Relaxed point defects in Tm3UPt12 (P4/mmm)

Each is one defect in a periodic cell, named by the atoms that it adds and removes. Nearby atoms may have rearranged, and its site needn't be the most stable one. Unless it was free, the lattice is the bulk crystal's, which may come from another functional.

One U vacancy (Pt60Tm15U4, net moment 5 μB), relaxed in r2SCAN:
79
Lattice="-4.0777 -8.1553 0 -8.1553 4.0777 0 4.0777 -20.3883 -16.3045" pbc="T T T"
Tm -4.079 -24.465 -16.301
Pt -2.038 -22.425 -16.302
Pt -2.045 -24.467 -14.272
Pt -4.08 -22.424 -14.269
Pt -0.001 -22.433 -14.269
Pt -6.118 -20.389 -14.272
Pt -2.036 -20.389 -14.271
Pt 2.04 -20.391 -14.277
Pt -0.001 -18.351 -14.271
Pt -4.079 -18.348 -14.275
Pt -2.044 -16.311 -14.276
Pt -4.081 -14.275 -14.276
Tm 0.021 -20.394 -12.251
Tm -4.081 -16.313 -12.251
Tm -0.027 -16.31 -12.251
Pt -2.042 -22.429 -12.24
Tm -4.078 -20.365 -12.25
Pt -6.118 -18.35 -12.235
Pt -2.046 -18.349 -12.235
Pt -6.118 -14.278 -12.235
Pt -2.045 -14.277 -12.236
Tm -4.085 -12.26 -12.249
Pt -2.036 -20.382 -10.183
Pt -4.083 -18.321 -10.16
Pt -6.094 -16.309 -10.156
Pt -2.071 -16.316 -10.164
Pt -8.158 -14.277 -10.192
Pt -4.077 -14.302 -10.161
Pt -0.009 -14.269 -10.181
Pt -6.133 -12.243 -10.179
Pt -2.041 -12.235 -10.196
Pt -4.074 -10.203 -10.182
Pt -2.083 -18.312 -8.152
Pt -6.072 -14.31 -8.153
Pt -2.067 -14.324 -8.153
U -8.18 -12.258 -8.153
U -4.05 -12.26 -8.152
U -0.027 -12.206 -8.152
Pt -6.116 -10.194 -8.152
Pt -2.011 -10.142 -8.152
U -4.053 -8.13 -8.152
Pt -4.072 -14.3 -6.144
Pt -6.12 -12.239 -6.121
Pt -2.037 -12.231 -6.108
Pt -8.159 -10.185 -6.122
Pt -4.069 -10.197 -6.123
Pt 0 -10.164 -6.144
Pt -2.007 -8.15 -6.14
Pt -6.1 -8.145 -6.125
Pt -4.075 -6.111 -6.113
Pt -6.139 -4.079 -6.148
Tm -4.077 -12.256 -4.055
Pt -6.113 -10.192 -4.064
Pt -2.032 -10.189 -4.068
Tm -4.05 -8.156 -4.053
Tm -8.148 -8.128 -4.055
Pt -6.115 -6.111 -4.07
Pt -2.032 -6.116 -4.069
Tm -8.152 -4.076 -4.054
Tm -4.099 -4.072 -4.054
Pt -6.115 -2.039 -4.07
Pt -4.076 -10.198 -2.035
Pt -6.111 -8.154 -2.033
Pt -8.152 -6.113 -2.029
Pt -4.076 -6.115 -2.034
Pt -10.189 -4.077 -2.029
Pt -6.118 -4.075 -2.028
Pt -2.042 -4.077 -2.033
Pt -8.154 -2.041 -2.029
Pt -4.077 -2.033 -2.035
Pt -6.114 0.001 -2.032
Tm -4.077 -8.157 -0.004
Pt -6.116 -6.116 0
Tm -4.079 -4.076 0
Pt -10.195 -2.036 0
Pt -2.039 -2.041 -0.003
Tm -8.155 0 0
Tm -4.076 -0.001 0
Pt -6.116 2.036 0
